Relaxed structures from a DFT study of one added water molecule (whole or as two hydroxyls) in amorphous InGaZnO4 of low density (5.24 g/cm³)

They can include metastable forms and reference structures, such as a clean host or a free molecule. Learned potentials proposed many of the starting structures, and made any amorphous part.

A periodic cell (Ga24H2In24O97Zn24), relaxed in r2SCAN:
171
Lattice="13.4954 0 0 0 13.4954 0 0 0 13.4954" pbc="T T T"
O 9.824 1.644 0.009
O 9.912 9.672 0.092
Zn 12.052 1.705 0.175
O 4.756 11.081 0.195
Ga 5.988 7.775 0.277
O 4.533 1.002 0.362
O 2.06 12.585 0.437
In 8.931 13.179 0.381
O 9.736 4.883 0.453
O 2.567 6.235 0.6
O 2.015 9.622 0.582
O 12.809 10.411 0.608
O 13.108 0.175 0.728
Zn 8.685 3.261 0.744
Ga 0.748 5.945 0.711
O 6.065 5.966 0.729
O 0.581 4.122 1.022
Ga 11.087 10.581 1.102
O 10.659 12.359 1.122
Zn 8.821 8.455 1.22
Zn 3.101 11.05 1.23
In 5.853 12.486 1.203
Zn 2.12 2.949 1.253
O 4.622 8.045 1.518
Zn 0.414 9.107 1.498
O 3.731 3.72 1.777
In 4.221 5.728 1.8
O 0.029 7.198 1.775
Zn 10.579 5.744 1.991
O 7.86 12.453 1.98
Zn 1.19 13.459 1.97
O 11.849 2.044 2.114
O 10.17 7.505 2.218
In 4.436 1.875 2.467
Zn 13.045 3.542 2.474
In 11.779 13.442 2.47
O 8.803 2.923 2.637
O 2.126 1.49 2.696
O 6.083 10.794 2.902
O 5.023 13.451 2.875
O 11.34 4.404 3.01
Zn 4.854 9.24 2.996
O 8.505 9.347 3.003
O 11.244 10.202 2.96
O 6.014 3.071 3.101
Ga 7.907 11.055 3.203
Ga 10.472 2.6 3.338
O 3.394 10.724 3.256
O 13.415 12.485 3.275
Ga 10.179 8.771 3.549
O 0.449 9.502 3.488
O 10.26 0.701 3.653
Zn 0.472 7.389 3.728
O 4.487 5.872 3.799
Ga 12.792 10.837 3.867
Ga 7.555 2.687 3.96
In 4.853 11.934 4.246
O 0.245 3.48 4.293
O 2.232 7.756 4.345
Zn 2.185 9.703 4.441
O 8.991 11.72 4.546
In 1.808 2.269 4.638
In 5.198 4.227 4.745
O 12.588 6.498 4.672
Ga 8.972 0.042 4.779
O 3.863 2.578 4.783
O 5.035 8.647 4.901
In 12.036 4.507 5.041
O 7.648 1.233 5.076
O 10.484 3.073 5.143
O 10.405 8.392 5.303
O 7.192 3.908 5.38
In 3.782 7.016 5.425
O 12.293 11.065 5.62
O 6.386 11.169 5.609
Zn 10.473 11.582 5.925
Ga 6.256 9.381 6.002
O 4.355 12.948 6.027
O 2.074 1.03 6.304
Zn 4.21 1.386 6.266
O 2.152 10.617 6.266
O 9.895 13.429 6.439
O 4.683 5.388 6.472
In 11.96 7.286 6.453
Zn 10.465 1.824 6.63
O 7.631 8.379 6.724
Ga 9.39 8.835 6.766
Zn 2.534 12.544 6.812
O 11.904 5.212 7.03
O 0.032 8.494 6.992
In 7.309 2.908 7.146
O 12.237 2.19 7.195
In 0.127 10.628 7.202
O 3.035 7.751 7.299
O 9.653 10.543 7.368
In 5.734 11.953 7.44
O 5.436 2.01 7.615
In 0.556 1.297 7.734
O 0.978 3.451 7.794
O 5.551 9.708 7.766
In 3.454 9.752 7.838
Ga 12.676 3.843 7.94
O 10.571 7.932 7.885
O 0.857 12.61 7.908
O 8.92 1.999 8.046
Ga 1.357 7.784 8.029
Zn 8.802 13.425 8.082
Ga 5.123 5.307 8.236
O 3.784 11.845 8.406
Zn 6.839 8.05 8.506
O 6.823 4.515 8.56
O 6.966 13.081 8.562
O 12.375 10.925 8.861
Zn 1.871 4.618 8.977
O 0.842 6.342 9.018
O 1.669 9.43 8.969
Ga 10.561 10.792 8.969
O 5.441 6.921 9.114
O 3.798 4.493 9.196
O 10 12.504 9.331
In 5.659 1.154 9.476
O 8.406 7.15 9.451
O 13.334 1.038 9.673
O 12.166 3.785 9.71
Ga 10.133 7.808 9.663
Ga 7.813 5.426 9.883
In 0.114 12.441 9.939
Zn 8.87 2.37 10.027
O 9.181 4.274 10.285
O 9.92 9.556 10.261
Ga 3.647 12.126 10.253
Zn 10.881 5.008 10.363
Ga 12.158 2.11 10.536
O 11.456 6.812 10.522
O 7.297 1.452 10.733
O 10.434 1.444 10.842
Ga 1.865 9.688 10.823
O 3.604 10.363 10.846
O 5.154 13.043 10.77
O 2.263 13.187 10.804
Ga 3.654 3.825 10.945
O 1.815 4.057 10.907
In 0.097 6.761 10.899
Zn 5.197 6.676 10.984
Ga 10.497 13.062 10.997
O 4.456 2.167 11.069
O 6.896 10.623 11.214
Zn 7.089 12.57 11.205
O 0.68 10.948 11.302
O 7.013 5.865 11.471
O 12.2 12.753 11.55
O 1.625 8.032 11.579
O 4.55 5.02 11.999
In 8.683 10.032 11.988
Zn 5.214 10.184 12.035
O 9.139 12.248 11.961
O 12.59 2.754 12.205
O 4.857 8.121 12.267
Ga 0.708 3.659 12.35
In 6.018 1.653 12.489
H 9.865 1.731 12.521
O 0.08 5.527 12.5
In 2.912 0.593 12.565
Ga 6.242 4.844 12.783
O 1.824 2.283 12.992
In 0.118 11.971 13.044
O 6.979 13.399 13.105
O 7.013 3.283 13.272
H 9.358 5.468 13.284
In 3.009 8.073 13.304
O 7.521 8.592 13.373

A periodic cell (Ga24H2In24O97Zn24), relaxed in HSE06:
171
Lattice="13.4954 0 0 0 13.4954 0 0 0 13.4954" pbc="T T T"
O 9.81 1.631 0.009
O 9.911 9.67 0.097
Zn 12.06 1.732 0.175
O 4.763 11.1 0.204
O 4.518 1.018 0.327
Ga 5.994 7.755 0.273
O 9.708 4.873 0.427
In 8.939 13.169 0.376
O 2.024 12.576 0.461
O 2.588 6.236 0.614
O 2.04 9.606 0.599
O 12.8 10.411 0.592
O 13.088 0.179 0.723
Zn 8.656 3.248 0.739
Ga 0.772 5.935 0.711
O 6.05 5.945 0.715
O 0.58 4.131 1.052
Ga 11.086 10.573 1.109
O 10.652 12.347 1.141
Zn 8.82 8.454 1.228
Zn 3.105 11.051 1.231
In 5.879 12.47 1.208
Zn 2.114 2.963 1.265
O 4.648 8.038 1.523
Zn 0.418 9.117 1.488
O 3.745 3.71 1.758
In 4.232 5.713 1.803
O 0.059 7.201 1.758
Zn 10.533 5.716 1.976
O 7.876 12.429 1.96
Zn 1.163 13.465 1.988
O 11.839 2.057 2.111
O 10.145 7.479 2.236
In 4.443 1.873 2.43
Zn 13.04 3.547 2.497
In 11.759 13.461 2.458
O 8.797 2.954 2.644
O 2.125 1.493 2.707
O 5.017 13.452 2.842
O 6.094 10.809 2.905
O 11.337 4.415 3.02
Zn 4.876 9.243 3.002
O 8.51 9.347 3.009
O 11.245 10.171 2.957
O 5.993 3.06 3.115
Ga 7.917 11.052 3.202
Ga 10.466 2.617 3.34
O 3.414 10.729 3.272
O 13.371 12.492 3.271
O 0.45 9.522 3.48
O 10.255 0.718 3.641
Ga 10.173 8.749 3.555
Zn 0.479 7.397 3.715
O 4.443 5.845 3.799
Ga 12.778 10.837 3.862
Ga 7.542 2.687 3.955
In 4.861 11.954 4.232
O 0.246 3.469 4.314
O 2.23 7.769 4.362
Zn 2.182 9.714 4.438
O 8.99 11.729 4.539
In 1.816 2.271 4.643
In 5.185 4.227 4.747
O 12.617 6.501 4.697
Ga 8.976 0.048 4.764
O 3.849 2.6 4.815
O 5.069 8.61 4.891
O 7.643 1.22 5.034
In 12.048 4.518 5.036
O 10.51 3.081 5.141
O 10.401 8.366 5.306
O 7.174 3.898 5.379
In 3.779 7.024 5.418
O 12.288 11.064 5.615
O 6.357 11.165 5.6
Zn 10.465 11.588 5.928
Ga 6.243 9.383 6.007
O 4.338 12.952 6.009
O 2.048 1.035 6.306
Zn 4.216 1.392 6.276
O 2.122 10.623 6.279
O 9.89 13.437 6.424
O 4.701 5.419 6.459
In 11.969 7.279 6.463
Zn 10.461 1.831 6.625
O 7.63 8.409 6.744
Ga 9.4 8.815 6.771
Zn 2.514 12.551 6.809
O 11.919 5.205 7.02
O 0.007 8.5 7.049
O 12.226 2.17 7.227
In 7.3 2.948 7.161
In 0.106 10.636 7.197
O 3.018 7.77 7.284
O 9.687 10.517 7.369
In 5.7 11.95 7.417
O 5.452 2.024 7.618
In 0.548 1.298 7.741
O 5.513 9.729 7.744
O 0.96 3.445 7.803
In 3.43 9.765 7.83
Ga 12.662 3.83 7.94
O 10.564 7.894 7.886
O 0.835 12.613 7.913
O 8.899 2.013 8.033
Ga 1.36 7.795 8.051
Zn 8.795 13.43 8.064
Ga 5.126 5.34 8.223
O 3.77 11.852 8.405
O 6.828 4.553 8.548
Zn 6.861 8.042 8.514
O 6.95 13.085 8.483
O 12.372 10.932 8.862
Zn 1.862 4.618 8.975
O 1.692 9.424 8.997
Ga 10.56 10.792 8.977
O 0.86 6.362 9.057
O 5.446 6.942 9.114
O 3.797 4.527 9.165
O 9.979 12.495 9.333
In 5.709 1.139 9.454
O 8.423 7.15 9.474
O 13.342 1.03 9.679
O 12.148 3.773 9.706
Ga 10.15 7.805 9.67
Ga 7.822 5.429 9.89
In 0.103 12.438 9.933
Zn 8.885 2.368 10.024
O 9.184 4.277 10.284
O 9.931 9.549 10.267
Ga 3.663 12.145 10.255
Zn 10.89 5.002 10.388
Ga 12.166 2.103 10.532
O 11.469 6.814 10.542
O 7.332 1.406 10.726
O 5.191 13.038 10.734
O 10.448 1.437 10.846
Ga 1.876 9.709 10.844
O 2.299 13.208 10.832
Ga 3.689 3.818 10.892
O 1.848 3.99 10.879
In 0.103 6.79 10.921
O 3.606 10.392 10.869
O 4.547 2.2 11.001
Zn 5.197 6.679 10.983
Ga 10.49 13.06 10.991
Zn 7.097 12.563 11.236
O 6.916 10.617 11.25
O 0.701 10.985 11.306
O 7.006 5.849 11.469
O 12.191 12.736 11.535
O 1.606 8.064 11.611
O 4.544 5.017 11.971
In 8.696 10.017 11.995
Zn 5.215 10.185 12.046
O 9.152 12.239 11.974
O 12.61 2.759 12.193
Ga 0.739 3.643 12.319
O 4.852 8.119 12.279
In 6.014 1.635 12.459
H 9.86 1.715 12.527
O 0.15 5.513 12.483
In 2.871 0.568 12.616
Ga 6.22 4.827 12.767
O 1.815 2.274 13.011
In 0.088 11.979 13.043
O 6.982 13.41 13.125
O 6.987 3.266 13.254
H 9.303 5.465 13.286
In 3.021 8.065 13.323
O 7.532 8.555 13.367

A periodic cell (Ga24H2In24O97Zn24), relaxed in r2SCAN:
171
Lattice="13.4954 0 0 0 13.4954 0 0 0 13.4954" pbc="T T T"
O 10 9.528 0.023
O 9.833 1.49 0.115
Zn 11.779 1.588 0.06
O 4.711 11.079 0.174
Ga 6.017 7.762 0.309
In 8.917 13.168 0.323
O 4.532 0.992 0.36
O 2.014 12.586 0.418
O 10.187 4.476 0.472
O 12.824 10.37 0.609
O 13.034 0.192 0.671
Zn 8.747 2.98 0.688
Ga 0.751 5.935 0.702
O 2.538 6.286 0.67
O 2.023 9.579 0.676
O 6.075 5.956 0.761
O 0.61 4.105 0.968
Ga 11.087 10.498 1.079
O 10.617 12.247 1.079
Zn 2.151 2.915 1.205
Zn 8.934 8.3 1.175
Zn 3.065 11.081 1.235
In 5.816 12.502 1.164
H 10.621 4.527 1.371
O 4.639 8.035 1.539
Zn 0.416 9.116 1.564
O 3.737 3.717 1.744
In 4.232 5.722 1.816
O 13.454 7.128 1.849
Zn 1.123 0.004 1.916
O 7.821 12.441 1.916
O 11.84 2.034 2.138
O 10.242 7.516 2.325
Zn 13.079 3.46 2.414
In 11.705 13.405 2.384
In 4.454 1.888 2.467
O 8.807 3.008 2.647
Zn 11.715 6.433 2.6
O 2.108 1.486 2.669
O 11.466 4.543 2.857
O 8.472 9.349 2.907
O 6.056 10.803 2.907
O 5.028 13.464 2.865
Zn 4.842 9.252 3.004
O 11.246 10.211 2.962
O 6.008 3.103 3.112
Ga 7.887 11.054 3.132
O 13.367 12.498 3.228
Ga 10.442 2.518 3.295
O 3.393 10.764 3.261
O 0.445 9.512 3.533
O 10.2 0.646 3.602
Ga 10.103 8.858 3.571
O 4.438 5.842 3.828
Zn 0.578 7.473 3.894
Ga 12.774 10.867 3.867
Ga 7.559 2.717 3.957
O 0.324 3.539 4.233
O 2.329 7.828 4.339
In 4.871 11.963 4.25
O 12.515 6.562 4.518
Zn 2.211 9.779 4.46
O 8.956 11.686 4.518
In 1.814 2.244 4.615
Ga 8.924 0.012 4.753
O 3.865 2.56 4.771
In 5.191 4.216 4.775
In 12.072 4.451 4.95
O 5.056 8.65 4.909
O 7.621 1.226 5.028
O 10.529 3.054 5.064
O 10.361 8.417 5.31
O 7.187 3.907 5.403
In 3.828 7.023 5.457
O 12.277 11.069 5.622
O 6.373 11.184 5.64
Zn 10.446 11.582 5.919
Ga 6.249 9.398 6.028
O 4.34 12.952 6.036
O 2.058 1.025 6.293
Zn 4.205 1.386 6.269
O 2.13 10.619 6.288
In 11.907 7.296 6.397
O 9.87 13.432 6.404
O 4.667 5.374 6.51
Zn 10.462 1.827 6.606
O 7.6 8.375 6.759
Ga 9.355 8.823 6.795
Zn 2.517 12.546 6.819
O 12.01 5.227 6.898
O 0.025 8.452 6.918
O 12.25 2.22 7.141
In 7.287 2.933 7.184
In 0.108 10.617 7.203
O 3.013 7.748 7.301
O 9.656 10.529 7.366
In 5.717 11.965 7.463
O 5.407 2.029 7.625
In 0.555 1.304 7.735
O 1.009 3.456 7.795
O 5.53 9.708 7.791
Ga 12.711 3.865 7.894
O 10.534 7.866 7.869
In 3.433 9.741 7.867
O 0.83 12.615 7.905
O 8.927 2.021 8.011
Ga 1.326 7.764 8.014
Zn 8.801 13.457 8.077
Ga 5.096 5.306 8.281
O 3.758 11.832 8.4
O 6.806 4.541 8.572
Zn 6.797 8.066 8.556
O 6.96 13.103 8.566
O 12.367 10.91 8.859
Zn 1.86 4.601 9.033
O 0.83 6.333 9.026
O 1.615 9.409 8.958
Ga 10.549 10.8 8.974
O 5.393 6.928 9.151
O 3.786 4.485 9.267
O 9.981 12.504 9.305
In 5.634 1.161 9.483
O 8.377 7.172 9.482
O 13.384 1.079 9.691
O 12.202 3.826 9.662
Ga 10.118 7.809 9.662
Ga 7.809 5.434 9.899
In 0.095 12.458 9.937
Zn 8.887 2.39 10.045
O 9.204 4.303 10.23
O 9.914 9.552 10.245
Ga 3.634 12.101 10.249
Zn 10.892 5.037 10.284
Ga 12.157 2.146 10.504
O 11.468 6.83 10.489
O 10.47 1.435 10.648
O 7.232 1.632 10.697
O 5.159 13.006 10.732
Ga 1.829 9.678 10.816
O 3.583 10.327 10.82
O 2.256 13.162 10.79
In 0.095 6.758 10.91
Ga 3.622 3.807 11.017
O 1.782 4.11 10.987
Zn 5.179 6.624 11.022
Ga 10.451 13.101 10.978
O 4.371 2.114 11.113
O 6.882 10.517 11.216
Zn 7.041 12.456 11.214
O 0.658 10.947 11.297
O 6.987 5.831 11.48
O 12.16 12.746 11.523
O 1.622 8.032 11.604
O 9.102 12.2 11.904
In 8.694 9.982 12.001
Zn 5.188 10.143 12.037
O 4.556 4.971 12.073
O 12.488 2.802 12.215
O 4.871 8.095 12.296
Ga 0.644 3.636 12.398
In 2.917 0.587 12.538
In 6.025 1.663 12.482
O 13.486 5.56 12.534
Ga 6.28 4.82 12.83
O 1.772 2.232 12.972
In 0.06 11.97 13.031
O 6.937 13.365 13.031
O 7.034 3.257 13.335
In 3.033 8.089 13.32
H 10.892 4.216 13.354
O 7.563 8.549 13.409

A periodic cell (Ga24H2In24O97Zn24), relaxed in HSE06:
171
Lattice="13.4954 0 0 0 13.4954 0 0 0 13.4954" pbc="T T T"
O 9.997 9.527 0.03
O 9.822 1.497 0.137
Zn 11.771 1.615 0.061
O 4.721 11.101 0.185
O 4.525 1.008 0.333
Ga 6.02 7.746 0.311
In 8.928 13.173 0.327
O 1.987 12.579 0.43
O 10.147 4.513 0.514
O 12.814 10.375 0.586
O 13.015 0.194 0.662
Zn 8.723 2.987 0.701
Ga 0.767 5.924 0.698
O 2.551 6.286 0.688
O 2.045 9.562 0.695
O 6.056 5.939 0.754
O 0.611 4.104 0.973
Ga 11.085 10.499 1.081
O 10.613 12.243 1.097
Zn 2.153 2.921 1.213
Zn 8.938 8.286 1.178
Zn 3.069 11.082 1.231
In 5.839 12.496 1.17
H 10.585 4.55 1.407
O 4.657 8.028 1.546
Zn 0.413 9.128 1.547
O 3.749 3.711 1.735
In 4.238 5.711 1.826
O 13.464 7.123 1.833
Zn 1.104 0.009 1.922
O 7.835 12.415 1.896
O 11.834 2.041 2.138
O 10.237 7.498 2.338
In 4.465 1.89 2.439
Zn 13.081 3.46 2.424
In 11.697 13.418 2.374
Zn 11.728 6.439 2.602
O 2.105 1.49 2.678
O 8.802 3.014 2.662
O 5.023 13.467 2.838
O 11.475 4.551 2.858
O 8.478 9.343 2.908
O 6.067 10.816 2.911
Zn 4.862 9.256 3.01
O 11.25 10.185 2.956
O 5.994 3.097 3.125
Ga 7.896 11.046 3.127
O 13.337 12.499 3.219
Ga 10.438 2.521 3.296
O 3.411 10.77 3.276
O 0.445 9.525 3.518
O 10.209 0.651 3.598
Ga 10.1 8.842 3.574
O 4.397 5.816 3.832
Zn 0.583 7.482 3.87
Ga 12.765 10.866 3.859
Ga 7.546 2.707 3.958
O 0.328 3.527 4.245
In 4.878 11.982 4.236
O 2.321 7.835 4.365
O 12.528 6.567 4.527
Zn 2.209 9.785 4.455
O 8.955 11.685 4.509
In 1.825 2.245 4.616
Ga 8.929 0.008 4.734
O 3.856 2.576 4.795
In 5.183 4.215 4.78
In 12.083 4.458 4.938
O 5.085 8.611 4.9
O 7.609 1.194 4.975
O 10.554 3.062 5.057
O 10.359 8.396 5.311
O 7.167 3.884 5.411
In 3.825 7.025 5.454
O 12.275 11.069 5.612
O 6.341 11.176 5.63
Zn 10.439 11.583 5.92
Ga 6.236 9.396 6.029
O 4.323 12.956 6.019
O 2.035 1.031 6.29
Zn 4.212 1.392 6.28
O 2.101 10.62 6.295
In 11.914 7.287 6.4
O 9.865 13.437 6.388
O 4.686 5.399 6.503
Zn 10.46 1.831 6.595
O 7.599 8.4 6.775
Ga 9.363 8.803 6.796
Zn 2.5 12.549 6.813
O 12.028 5.219 6.881
O 0 8.455 6.966
O 12.248 2.202 7.149
In 7.276 2.97 7.213
In 0.087 10.624 7.194
O 2.995 7.761 7.288
O 9.687 10.502 7.364
In 5.685 11.96 7.439
O 5.415 2.048 7.636
In 0.549 1.303 7.735
O 0.996 3.448 7.808
O 5.495 9.72 7.769
Ga 12.702 3.85 7.883
O 10.527 7.83 7.866
In 3.411 9.749 7.852
O 0.812 12.616 7.903
O 8.912 2.035 7.998
Ga 1.326 7.772 8.033
Zn 8.791 13.461 8.056
Ga 5.094 5.329 8.276
O 3.746 11.831 8.397
O 6.938 13.119 8.475
O 6.808 4.571 8.575
Zn 6.809 8.056 8.557
O 12.362 10.918 8.852
Zn 1.847 4.601 9.042
O 1.638 9.404 8.981
Ga 10.546 10.8 8.978
O 0.842 6.354 9.064
O 3.782 4.508 9.246
O 5.395 6.941 9.154
O 9.951 12.49 9.308
In 5.674 1.145 9.467
O 8.391 7.171 9.495
O 12.18 3.806 9.643
O 13.386 1.063 9.685
Ga 10.129 7.807 9.663
Ga 7.817 5.44 9.912
In 0.083 12.452 9.925
Zn 8.902 2.39 10.044
O 9.205 4.308 10.239
O 9.923 9.546 10.25
Ga 3.653 12.113 10.246
Zn 10.902 5.031 10.291
Ga 12.167 2.135 10.496
O 11.475 6.831 10.502
O 10.482 1.423 10.649
O 7.262 1.586 10.692
O 5.2 12.991 10.693
Ga 1.841 9.698 10.831
O 3.586 10.352 10.844
O 2.297 13.179 10.811
In 0.095 6.793 10.929
Ga 3.649 3.794 10.979
O 1.808 4.056 10.976
Zn 5.179 6.628 11.025
Ga 10.443 13.094 10.969
O 4.435 2.129 11.066
O 6.901 10.514 11.258
O 0.678 10.982 11.295
Zn 7.047 12.451 11.261
O 6.984 5.828 11.483
O 12.151 12.726 11.503
O 1.602 8.065 11.634
O 9.114 12.198 11.924
O 4.559 4.964 12.047
In 8.707 9.973 12.009
Zn 5.189 10.142 12.051
O 12.509 2.796 12.199
O 4.862 8.092 12.311
Ga 0.667 3.618 12.384
In 6.025 1.655 12.458
O 0.043 5.553 12.517
In 2.893 0.568 12.573
Ga 6.266 4.812 12.821
O 1.772 2.219 12.989
In 0.037 11.981 13.023
O 6.943 13.382 13.055
O 7.02 3.248 13.313
In 3.039 8.079 13.339
H 10.847 4.286 13.386
O 7.568 8.517 13.407
